Relaxed structures from a DFT study of these cases:
- an O vacancy with 2 N in place of 2 O beside it near the interface of amorphous Al2O3 on amorphous InGaZnO4
- an O vacancy near the interface of amorphous Al2O3 on amorphous InGaZnO4

They can include metastable forms and reference structures, such as a clean host or a free molecule. Learned potentials proposed many of the starting structures, and made any amorphous part.

A periodic cell (Al52Ga20In20N2O155Zn20), relaxed in r2SCAN:
269
Lattice="11 0 0 0 11 0 0 0 25.6374" pbc="T T T"
Ga 8.272 3.733 0.326
O 7.575 9.482 0.251
O 0.271 9.918 0.251
In 2.563 3.959 0.503
Zn 6.878 0.246 0.625
Zn 3.58 0.53 0.701
O 5.715 7.177 0.667
Ga 5.694 5.297 1.107
O 8.967 5.311 1.083
In 3.584 7.515 1.083
O 1.389 7.708 1.121
In 9.41 9.089 1.11
O 5.876 3.232 1.188
In 10.943 6.136 1.153
O 3.837 5.393 1.325
O 3.096 2.213 1.62
O 9.056 2.648 1.623
O 3.365 9.765 1.565
Zn 10.961 2.886 1.651
O 0.406 0.97 1.76
Zn 1.492 9.632 1.827
O 5.707 0.301 2.217
O 0.918 4.466 2.175
Ga 5.829 2.087 2.573
O 9.687 7.5 2.557
O 8.861 10.525 2.606
O 6.429 5.548 2.89
Zn 8.479 5.758 2.958
O 4.387 7.703 3.091
Ga 10.437 0.291 3.156
Ga 2.904 2.016 3.416
In 4.398 9.885 3.423
Zn 8.855 2.817 3.541
O 0.469 9.7 3.501
O 1.156 6.715 3.699
O 7.172 1.978 3.838
O 4.645 2.679 3.896
Ga 1.392 4.864 3.949
Zn 5.063 4.681 4.041
Ga 10.812 7.943 3.97
O 2.997 0.337 4.093
O 1.686 2.987 4.335
O 9.327 4.509 4.27
Zn 2.97 7.118 4.293
In 6.121 7.335 4.312
In 7.574 10.913 4.344
O 6.167 9.409 4.4
O 10.102 1.451 4.532
O 3.257 5.176 4.565
Zn 1.72 10.159 4.976
O 7.99 6.903 5.079
O 3.095 8.833 5.142
Ga 5.748 2.364 5.522
Zn 0.101 2.876 5.589
O 6.232 4.164 5.579
O 0.845 4.849 5.844
O 10.738 8.082 5.766
O 8.896 10.123 5.766
In 8.304 4.973 6.006
O 6.655 0.885 6.053
O 5.142 6.784 6.137
In 2.797 3.984 6.322
O 4.142 2.271 6.559
Zn 0.354 6.477 6.709
In 8.766 8.216 6.693
O 1.004 10.707 6.69
In 9.927 0.493 6.918
In 4.001 8.278 6.951
Zn 2.766 0.866 7.061
O 1.481 2.489 7.111
O 9.678 2.638 7.067
Zn 5.654 5.368 7.442
O 9.493 6.238 7.409
O 4.248 10.367 7.364
O 1.865 7.588 7.557
Ga 0.921 9.189 7.766
In 6.426 10.806 7.787
O 7.452 4.484 7.873
O 7.05 8.768 7.851
O 3.968 4.467 7.997
O 8.406 0.426 8.425
O 10.196 8.979 8.406
Ga 4.367 2.691 8.523
In 8.039 2.605 8.609
O 6.03 1.895 8.676
In 0.192 3.048 8.67
O 10.929 0.978 9.11
O 3.297 1.156 9.079
Zn 8.634 5.531 9.072
O 4.232 8.286 9.082
O 1.979 9.71 9.292
Ga 3.892 10.188 9.252
O 5.896 6.067 9.361
Zn 2.311 7.611 9.546
O 9.527 3.847 9.727
In 6.323 8.099 9.703
Zn 1.578 0.511 9.929
O 5.671 10.382 9.94
O 1.544 3.768 10.041
Ga 10.039 8.053 10.007
O 8.403 7.163 10.18
O 0.478 6.984 10.289
In 9.404 0.273 10.367
O 4.445 3.382 10.4
Ga 4.69 5.239 10.437
Zn 6.043 1.372 10.589
O 7.962 1.778 10.675
O 3.097 6.347 10.773
Ga 2.812 2.908 11.151
O 9.92 9.449 11.266
In 1.189 5.367 11.389
O 2.181 1.254 11.592
O 3.443 9.295 11.786
In 9.149 3.095 11.872
Zn 7.974 6.47 12.012
Ga 4.199 7.441 12.033
O 5.954 8.339 12.013
O 10.27 1.204 12.131
O 7.744 4.649 12.072
O 5.152 5.817 12.153
O 5.263 1.136 12.289
Zn 5.145 10.237 12.252
O 2.499 4.061 12.551
O 10.642 4.483 12.598
Ga 0.937 1.118 12.916
Ga 9.969 8.973 13.068
O 8.441 7.899 13.196
Ga 2.368 9.125 13.302
Zn 4.046 4.793 13.437
O 0.622 8.123 13.405
O 3.253 7.438 13.598
Ga 6.099 1.936 13.692
Al 7.255 4.27 13.736
N 7.989 2.473 13.78
Ga 6.759 8.396 13.814
O 5.566 3.697 13.87
O 1.411 10.646 13.872
Al 0.507 4.083 14.062
O 6.354 10.179 14.067
O 0.771 2.359 14.228
O 1.464 5.486 14.39
O 9.582 10.032 14.527
In 9.147 1.091 14.849
Al 0.834 7.059 14.836
N 7.458 5.631 14.867
O 3.219 9.397 15.077
O 4.134 5.778 15.307
O 5.713 7.704 15.259
O 5.314 1.445 15.369
Al 3.761 7.67 15.38
O 10.251 7.24 15.578
Al 1.926 10.436 15.653
Al 6.144 10.913 15.667
O 2.877 3.45 15.759
Al 5.849 5.75 15.772
O 0.072 4.062 15.867
Al 2.532 5.213 15.914
Al 8.656 6.458 15.944
Al 9.808 8.99 16.001
Al 1.178 2.479 16.064
O 2.095 7.117 16.06
O 7.782 0.26 16.282
O 2.13 1.028 16.271
Al 4.486 2.791 16.318
O 8.187 8.247 16.31
O 0.447 9.65 16.368
O 10.367 1.787 16.497
O 5.65 4.124 16.712
O 5.522 9.788 16.831
Al 9.679 3.478 16.871
Al 6.505 8.239 16.957
O 8.873 5.117 17.159
O 7.979 2.808 17.273
O 4.075 7.719 17.34
O 6.609 6.397 17.382
Al 7.184 4.382 17.571
O 2.373 5.22 17.708
O 2.687 10.19 17.664
Al 7.838 1.14 17.817
O 4.206 1.98 17.872
Al 4.175 9.372 17.871
O 1.409 2.611 18.01
Al 2.567 1.089 18.113
Al 0.93 9.6 18.096
Al 2.659 6.923 18.154
O 10.229 3.491 18.595
O 1.328 7.979 18.602
O 10.149 9.12 18.592
O 6.413 0.554 18.664
Al 1.124 4.333 18.655
O 6.745 8.532 18.73
O 0.837 0.229 18.847
O 9.26 0.833 18.825
Al 10.829 1.786 18.761
O 0.055 5.745 18.887
Al 7.164 6.803 19.145
O 7.421 4.757 19.31
Al 9.383 5.065 19.251
O 8.901 6.846 19.342
Al 10.655 7.451 19.288
Al 5.055 1.559 19.44
O 4.513 9.387 19.642
Al 9.431 10.301 19.697
O 3.408 6.737 19.824
Al 6.338 9.988 19.819
O 3.291 0.928 19.854
O 1.882 4.229 20.307
O 5.908 6.411 20.344
O 5.943 2.829 20.432
O 0.441 1.924 20.496
O 7.944 10.204 20.545
Al 4.778 7.772 20.691
Al 0.951 0.199 20.759
Al 6.112 4.647 20.779
O 5.505 0.395 20.883
O 2.054 9.776 20.861
Al 3.732 10.53 20.939
O 9.73 4.726 20.97
Al 2.926 5.511 20.99
O 0.051 7.493 21.019
O 10.414 10.387 21.112
Al 1.31 3.025 21.493
O 6.141 8.801 21.453
O 4.337 4.605 21.612
Al 6.552 1.683 21.81
Al 0.016 5.799 21.834
Al 1.633 8.173 21.768
O 3.573 8.179 21.991
O 1.791 6.276 22.107
O 8.231 2.343 22.242
Al 7.542 9.611 22.159
O 7.156 4.872 22.294
Al 8.826 4.191 22.404
O 2.69 2.462 22.509
O 0.987 0.467 22.567
O 0.438 3.997 22.639
O 3.83 10.92 22.758
Al 4.122 3.42 22.919
Al 10.578 10.244 22.902
O 6.942 0.11 23.005
O 9.023 9.082 23.004
O 5.595 2.458 23.112
O 9.768 5.947 23.124
Al 2.457 0.865 23.337
O 0.737 8.851 23.281
O 4.999 6.413 23.629
Al 4.13 7.887 23.624
Al 6.561 5.76 23.721
Al 5.314 10.813 23.729
Al 9.259 7.473 23.787
Al 8.684 1.722 23.865
O 9.972 0.529 24.197
O 9.294 3.536 24.192
O 7.558 7.17 24.197
O 5.352 9.11 24.248
Al 0.079 3.937 24.332
O 4.045 3.506 24.689
O 2.818 8.046 24.757
O 2.146 0.546 24.997
Al 5.7 2.673 25.01
Al 1.036 8.395 25.019
O 6.685 4.598 25.093
O 5.165 0.836 25.175
O 7.483 1.951 25.172
O 0.987 5.149 25.206
Al 6.555 8.226 25.22
O 0.551 2.577 25.35
O 10.244 7.679 25.252
Al 0.436 0.748 25.527

A periodic cell (Al52Ga20In20N2O155Zn20), relaxed in r2SCAN:
269
Lattice="11 0 0 0 11 0 0 0 25.6374" pbc="T T T"
O 7.586 9.483 0.245
Ga 8.286 3.741 0.328
O 0.278 9.919 0.26
In 2.571 3.95 0.506
Zn 6.905 0.245 0.65
Zn 3.556 0.53 0.676
O 5.711 7.188 0.661
Ga 5.699 5.305 1.091
O 8.975 5.318 1.088
In 3.583 7.514 1.088
O 1.394 7.714 1.129
In 9.419 9.085 1.093
O 5.873 3.226 1.188
In 10.954 6.137 1.154
O 3.844 5.388 1.322
O 3.096 2.197 1.63
O 9.066 2.651 1.628
O 3.363 9.792 1.581
Zn 10.97 2.887 1.655
O 0.407 0.969 1.764
Zn 1.489 9.633 1.843
O 0.932 4.463 2.174
O 5.803 0.276 2.305
O 9.682 7.511 2.547
Ga 5.83 2.089 2.574
O 8.847 10.543 2.566
O 6.421 5.552 2.874
Zn 8.473 5.78 2.955
Ga 10.422 0.285 3.148
O 4.35 7.701 3.096
Ga 2.885 2.003 3.427
Zn 8.87 2.825 3.543
O 0.453 9.701 3.511
In 4.347 9.878 3.46
O 1.129 6.705 3.702
O 7.173 2.025 3.847
O 4.632 2.663 3.89
Zn 5.036 4.674 3.995
Ga 1.375 4.858 3.959
Ga 10.792 7.943 3.973
O 2.954 0.333 4.134
O 1.666 2.983 4.34
O 9.354 4.52 4.254
Zn 2.942 7.11 4.305
In 6.092 7.327 4.306
In 7.49 10.902 4.252
O 6.1 9.395 4.449
O 10.112 1.431 4.547
O 3.243 5.166 4.559
O 7.976 6.902 5.04
Zn 1.669 10.15 5.027
O 3.045 8.823 5.16
Ga 5.761 2.376 5.508
O 6.21 4.189 5.542
Zn 0.129 2.887 5.625
O 8.833 10.077 5.663
O 10.727 8.081 5.769
O 0.86 4.855 5.872
O 6.678 0.892 6.029
In 8.303 4.983 5.969
O 5.103 6.788 6.12
In 2.812 3.994 6.336
O 4.156 2.273 6.551
In 9.852 0.498 6.735
Zn 0.335 6.482 6.731
In 8.758 8.213 6.683
O 0.924 10.704 6.738
In 3.962 8.265 6.968
Zn 2.775 0.858 7.08
O 1.518 2.482 7.138
O 9.738 2.603 7.059
Zn 5.662 5.348 7.368
O 9.452 6.234 7.384
O 4.233 10.354 7.368
O 1.836 7.592 7.595
O 7.448 4.43 7.809
O 7.047 8.779 7.829
Ga 0.874 9.192 7.838
In 6.42 10.802 7.757
O 3.999 4.463 8.006
O 8.456 0.407 8.384
In 8.079 2.565 8.522
Ga 4.385 2.673 8.508
O 10.17 8.876 8.464
O 6.061 1.873 8.621
In 0.29 3.07 8.734
Zn 8.534 5.549 9.032
O 3.322 1.141 9.084
O 4.239 8.275 9.094
O 5.945 6.058 9.269
O 1.97 9.709 9.315
Ga 3.89 10.165 9.269
O 10.935 1.106 9.396
O 9.513 3.863 9.598
Zn 2.266 7.534 9.575
In 6.349 8.091 9.676
O 5.679 10.399 9.943
Zn 1.622 0.493 9.997
O 1.695 3.928 9.996
Ga 10.022 7.937 10.084
O 8.345 7.094 10.235
Ga 4.72 5.224 10.331
In 9.353 0.213 10.383
O 4.534 3.351 10.376
O 0.498 6.911 10.397
Zn 6.007 1.405 10.541
O 7.93 1.769 10.683
O 3.2 6.323 10.76
Ga 2.844 2.997 11.159
O 9.86 9.412 11.237
O 2.149 1.369 11.607
In 9.292 3.083 11.599
In 1.238 5.324 11.638
O 3.417 9.298 11.744
O 5.422 5.848 12.013
Ga 4.231 7.445 11.951
O 5.943 8.354 11.99
Zn 7.563 6.408 12.077
O 5.078 1.106 12.19
Zn 5.132 10.184 12.212
O 0.147 3.504 12.268
O 8.124 4.595 12.292
O 10.008 1.022 12.42
O 2.869 4.148 12.593
Ga 0.835 1.278 12.866
Ga 9.859 9.059 13.062
O 8.363 7.944 13.161
Ga 2.293 9.115 13.237
Zn 4.418 4.888 13.427
O 0.549 8.271 13.365
O 3.236 7.357 13.465
O 0.329 5.568 13.584
Ga 5.404 1.957 13.674
O 6.013 3.6 13.801
O 1.468 10.751 13.765
Ga 6.726 8.388 13.878
Al 7.709 4.275 13.982
O 6.263 10.195 14.045
Al 10.965 3.878 14.082
O 0.756 2.265 14.388
Al 0.566 6.957 14.573
O 9.558 10.086 14.569
N 9.183 3.333 14.688
In 9.44 1.183 14.841
N 7.364 5.837 14.794
O 3.04 9.261 15.056
O 4.122 5.69 15.269
Al 3.6 7.54 15.287
O 5.601 7.736 15.291
O 5.206 1.437 15.401
Al 1.864 10.486 15.519
O 1.932 6.741 15.624
O 10.183 7.322 15.587
Al 6.168 10.93 15.651
O 3.032 3.384 15.771
Al 5.819 5.823 15.799
O 0.608 4.227 15.91
Al 8.594 6.558 15.926
Al 2.409 5.044 16.006
Al 9.814 9.048 16.032
Al 1.351 2.489 16.099
O 7.784 0.428 16.173
O 2.231 0.982 16.299
O 8.139 8.355 16.29
O 0.45 9.73 16.356
Al 4.547 2.815 16.463
O 10.543 1.859 16.646
Al 9.666 3.512 16.657
O 5.716 4.15 16.698
O 5.507 9.807 16.827
Al 6.498 8.278 16.953
O 8.873 5.16 17.06
O 8.004 2.835 17.349
O 3.878 7.686 17.268
O 6.603 6.444 17.38
Al 7.235 4.394 17.582
Al 7.846 1.165 17.797
O 2.45 5.223 17.783
O 2.722 10.198 17.775
Al 4.159 9.32 17.857
O 4.268 1.984 17.959
O 1.54 2.618 18.048
Al 0.979 9.623 18.066
Al 2.606 1.058 18.159
Al 2.685 6.878 18.32
O 10.288 3.563 18.479
O 1.338 7.969 18.526
O 10.168 9.131 18.549
Al 10.84 1.811 18.603
O 6.441 0.54 18.66
Al 1.127 4.316 18.656
O 6.742 8.535 18.726
O 0.839 0.24 18.83
O 9.271 0.826 18.775
O 0.108 5.771 18.902
Al 7.186 6.809 19.144
Al 9.44 5.069 19.213
O 7.447 4.796 19.303
O 8.93 6.855 19.291
Al 10.676 7.471 19.256
Al 5.094 1.539 19.495
O 4.537 9.352 19.647
Al 9.454 10.319 19.664
Al 6.357 9.991 19.81
O 3.314 0.921 19.91
O 3.432 6.742 19.924
O 1.87 4.256 20.343
O 0.419 1.952 20.432
O 5.932 6.416 20.354
O 5.986 2.828 20.458
O 7.971 10.187 20.527
Al 0.947 0.233 20.712
Al 4.821 7.781 20.745
Al 6.145 4.65 20.789
O 5.547 0.378 20.897
O 9.745 4.737 20.942
O 2.04 9.78 20.852
Al 3.728 10.491 20.95
O 0.084 7.508 20.993
Al 2.932 5.493 21.061
O 10.423 10.396 21.092
Al 1.281 3.012 21.478
O 6.176 8.796 21.48
O 4.364 4.595 21.636
Al 6.592 1.68 21.827
Al 0.031 5.811 21.805
Al 1.639 8.196 21.774
O 3.589 8.242 22.01
O 1.798 6.297 22.149
Al 7.575 9.625 22.151
O 8.261 2.354 22.257
O 7.183 4.873 22.302
Al 8.868 4.207 22.399
O 0.984 0.507 22.529
O 2.68 2.482 22.511
O 0.407 3.984 22.635
O 3.844 10.938 22.763
Al 4.134 3.394 22.924
Al 10.596 10.264 22.878
O 6.975 0.117 23.015
O 9.048 9.092 23.002
O 5.605 2.427 23.128
O 9.775 5.961 23.093
Al 2.454 0.875 23.313
O 0.756 8.881 23.282
O 5.02 6.447 23.607
Al 4.141 7.918 23.638
Al 6.574 5.769 23.718
Al 5.333 10.836 23.733
Al 9.272 7.48 23.777
Al 8.704 1.734 23.878
O 9.994 0.539 24.2
O 9.306 3.551 24.215
O 7.574 7.175 24.203
Al 0.095 3.935 24.336
O 5.359 9.133 24.26
O 4.056 3.493 24.694
O 2.826 8.057 24.769
O 2.138 0.54 24.973
Al 5.711 2.664 25.023
Al 1.044 8.406 25.018
O 6.686 4.609 25.099
O 5.184 0.827 25.211
O 7.497 1.956 25.182
O 1.001 5.15 25.207
O 10.264 7.675 25.24
Al 6.561 8.233 25.215
O 0.57 2.579 25.359
Al 0.438 0.748 25.526

A periodic cell (Al52Ga20In20N2O155Zn20), relaxed in r2SCAN:
269
Lattice="11 0 0 0 11 0 0 0 25.6374" pbc="T T T"
O 0.261 9.933 0.247
Ga 8.242 3.744 0.331
O 7.557 9.481 0.257
In 2.542 3.957 0.507
Zn 6.859 0.243 0.63
O 5.679 7.173 0.637
Zn 3.559 0.546 0.694
Ga 5.671 5.297 1.098
O 8.951 5.328 1.057
In 3.559 7.516 1.086
O 1.377 7.726 1.13
In 9.402 9.107 1.111
O 5.884 3.236 1.189
In 10.939 6.141 1.164
O 3.817 5.391 1.331
O 3.095 2.225 1.622
O 9.035 2.655 1.605
O 3.377 9.777 1.552
O 0.403 0.98 1.735
Zn 10.943 2.894 1.657
Zn 1.503 9.672 1.801
O 5.714 0.328 2.223
O 0.907 4.463 2.202
O 9.713 7.51 2.537
Ga 5.843 2.108 2.591
O 8.856 10.52 2.622
O 6.408 5.562 2.868
Zn 8.464 5.797 2.925
Ga 10.436 0.303 3.134
O 4.372 7.718 3.09
Ga 2.918 2.04 3.42
In 4.42 9.907 3.407
Zn 8.875 2.838 3.532
O 0.495 9.726 3.478
O 1.186 6.702 3.713
O 7.175 2.01 3.868
O 4.652 2.698 3.911
Ga 10.861 7.958 3.925
Zn 5.037 4.707 4.031
Ga 1.387 4.845 3.99
O 3.035 0.36 4.08
O 9.322 4.556 4.218
Zn 2.979 7.136 4.343
In 6.117 7.363 4.266
O 10.114 1.513 4.442
O 1.708 2.981 4.37
O 6.186 9.443 4.404
In 7.597 10.963 4.391
O 3.254 5.188 4.63
Zn 1.748 10.199 4.939
O 8.002 6.949 4.978
O 3.136 8.875 5.149
Ga 5.773 2.402 5.54
Zn 0.15 2.756 5.634
O 6.218 4.21 5.552
O 10.787 8.126 5.716
O 8.925 10.193 5.797
O 0.847 4.818 5.881
In 8.284 5.02 5.925
O 6.678 0.936 6.116
O 5.189 6.797 6.12
In 2.817 4.016 6.408
O 4.196 2.321 6.633
Zn 0.358 6.488 6.641
In 8.759 8.252 6.591
O 1.091 10.754 6.677
In 4.124 8.338 6.931
In 9.969 0.381 7.132
Zn 2.838 0.87 7.092
O 9.739 2.51 7.087
O 1.544 2.491 7.172
O 9.479 6.31 7.287
Zn 5.686 5.375 7.431
O 4.308 10.393 7.418
O 1.953 7.555 7.455
Ga 1.034 9.156 7.619
O 7.473 4.487 7.788
O 7.054 8.786 7.816
In 6.454 10.839 7.849
O 4.022 4.478 8.127
O 10.266 9.105 8.188
O 8.387 0.458 8.572
Ga 4.396 2.662 8.615
In 8.102 2.659 8.634
In 0.223 3.076 8.697
O 6.092 1.949 8.818
Zn 8.675 5.559 8.941
O 3.336 1.117 9.123
O 4.285 8.273 9.077
O 10.931 1.024 9.226
O 2.019 9.653 9.232
Ga 3.949 10.157 9.337
O 5.9 6.035 9.368
Zn 2.357 7.573 9.444
O 9.561 3.954 9.576
In 6.371 8.067 9.695
Ga 10.089 8.12 9.741
Zn 1.602 0.421 9.878
O 1.682 3.917 9.924
O 0.457 6.954 9.982
O 8.472 7.216 9.965
O 5.739 10.39 9.978
Ga 4.564 5.197 10.283
In 9.398 0.334 10.479
O 4.379 3.331 10.509
Zn 6.131 1.361 10.69
O 8.08 1.908 10.833
O 3.085 6.349 10.754
O 9.966 9.429 11.003
Ga 2.683 2.944 11.158
In 1.029 5.421 11.244
O 2.053 1.279 11.536
Zn 8.463 6.638 11.822
O 3.587 9.378 11.799
O 7.826 4.875 11.877
Ga 4.228 7.392 11.992
O 6.001 8.161 11.953
O 10.933 3.523 12.069
O 5.08 5.654 12.113
In 8.97 3.178 12.21
Zn 5.345 10.152 12.391
O 5.798 1.037 12.502
O 10.156 0.449 12.55
O 2.4 3.983 12.699
Ga 0.905 1.011 12.907
Ga 10.059 9.26 12.878
Al 6.495 5.084 12.996
O 8.609 8.048 13.001
O 0.393 5.68 13.225
O 0.668 8.349 13.231
Ga 2.452 9.148 13.295
O 3.256 7.416 13.506
Al 0.777 3.942 13.619
O 5.687 3.682 13.651
Zn 3.886 4.279 13.821
Ga 6.841 8.052 13.822
Ga 6.449 2.055 13.896
O 1.608 10.697 13.919
O 6.395 9.848 14.128
O 0.688 2.241 14.194
N 8.309 2.556 14.245
N 7.109 6.127 14.389
Al 0.629 6.965 14.373
O 9.601 9.837 14.578
In 9.402 0.807 14.742
O 3.143 9.267 15.16
O 4.011 5.673 15.286
Al 3.578 7.529 15.348
O 5.482 1.392 15.393
O 0.86 4.286 15.442
O 10.168 7.146 15.357
O 5.476 7.658 15.476
O 3.133 3.343 15.636
Al 8.541 6.441 15.555
O 1.874 6.777 15.579
Al 6.199 10.76 15.634
Al 1.915 10.392 15.7
Al 5.713 5.83 15.76
Al 1.145 2.517 15.967
Al 8.933 3.176 16.012
Al 2.403 5.059 15.998
Al 9.828 8.816 15.98
O 8.148 8.134 16.242
O 7.831 0.155 16.253
O 2.022 1.02 16.285
O 10.291 2.06 16.317
Al 4.616 2.692 16.352
O 8.627 4.876 16.418
O 0.41 9.589 16.395
O 5.7 4.125 16.535
Al 6.486 8.196 16.935
O 5.484 9.749 16.873
O 7.746 2.701 17.267
O 6.617 6.294 17.346
O 3.749 7.636 17.331
Al 7.16 4.38 17.514
O 2.634 10.196 17.669
Al 7.77 1.039 17.784
O 2.306 5.192 17.762
Al 4.077 9.282 17.816
O 4.197 1.959 17.889
O 1.361 2.635 17.951
Al 2.497 1.094 18.101
Al 0.882 9.594 18.12
Al 2.575 6.831 18.359
O 10.196 3.562 18.626
O 1.268 7.954 18.613
O 10.109 9.101 18.634
O 6.368 0.476 18.663
Al 10.742 1.879 18.711
Al 1.012 4.288 18.69
O 6.72 8.44 18.705
O 0.767 0.257 18.817
O 9.23 0.834 18.753
O 0.073 5.751 19.031
Al 7.159 6.719 19.102
O 7.475 4.713 19.237
O 8.897 6.756 19.255
Al 10.606 7.445 19.331
Al 5.02 1.493 19.449
Al 9.414 4.981 19.371
O 4.474 9.309 19.608
Al 9.401 10.33 19.679
O 3.243 0.888 19.849
Al 6.295 9.92 19.78
O 3.39 6.679 19.925
O 1.868 4.191 20.329
O 5.891 6.335 20.301
O 5.924 2.788 20.427
O 0.395 1.943 20.469
O 7.904 10.175 20.505
Al 0.906 0.222 20.721
Al 4.774 7.724 20.71
Al 6.065 4.595 20.8
O 1.978 9.759 20.826
O 5.461 0.337 20.875
Al 3.68 10.46 20.923
O 9.683 4.722 21.077
Al 2.883 5.45 21.066
O 10.984 7.5 21.072
O 10.36 10.43 21.108
O 6.142 8.736 21.426
Al 1.277 2.996 21.506
O 4.32 4.562 21.642
Al 6.525 1.63 21.805
Al 1.587 8.182 21.779
Al 10.991 5.798 21.893
O 3.552 8.238 21.979
O 1.765 6.295 22.136
Al 7.523 9.587 22.129
O 8.194 2.32 22.255
O 7.112 4.853 22.302
O 0.958 0.482 22.538
O 2.67 2.439 22.511
Al 8.76 4.148 22.455
O 0.463 4.008 22.662
O 3.795 10.895 22.748
Al 4.101 3.371 22.936
Al 10.552 10.255 22.888
O 6.914 0.08 22.98
O 9.001 9.08 22.995
O 5.569 2.407 23.112
O 9.774 5.942 23.207
Al 2.429 0.844 23.32
O 0.72 8.879 23.287
O 4.967 6.437 23.566
Al 4.099 7.914 23.614
Al 6.521 5.773 23.715
Al 5.284 10.816 23.718
Al 9.238 7.482 23.806
Al 8.665 1.709 23.876
O 9.958 0.528 24.195
O 9.27 3.521 24.192
O 7.528 7.177 24.188
O 5.331 9.117 24.241
Al 0.054 3.964 24.341
O 4.038 3.496 24.698
O 2.793 8.05 24.754
O 2.127 0.554 24.986
Al 5.685 2.655 25.016
Al 1.014 8.411 25.023
O 6.657 4.604 25.08
O 5.146 0.825 25.175
O 7.458 1.94 25.168
O 0.979 5.162 25.223
Al 6.532 8.237 25.214
O 0.533 2.595 25.347
O 10.228 7.702 25.263
Al 0.421 0.764 25.517
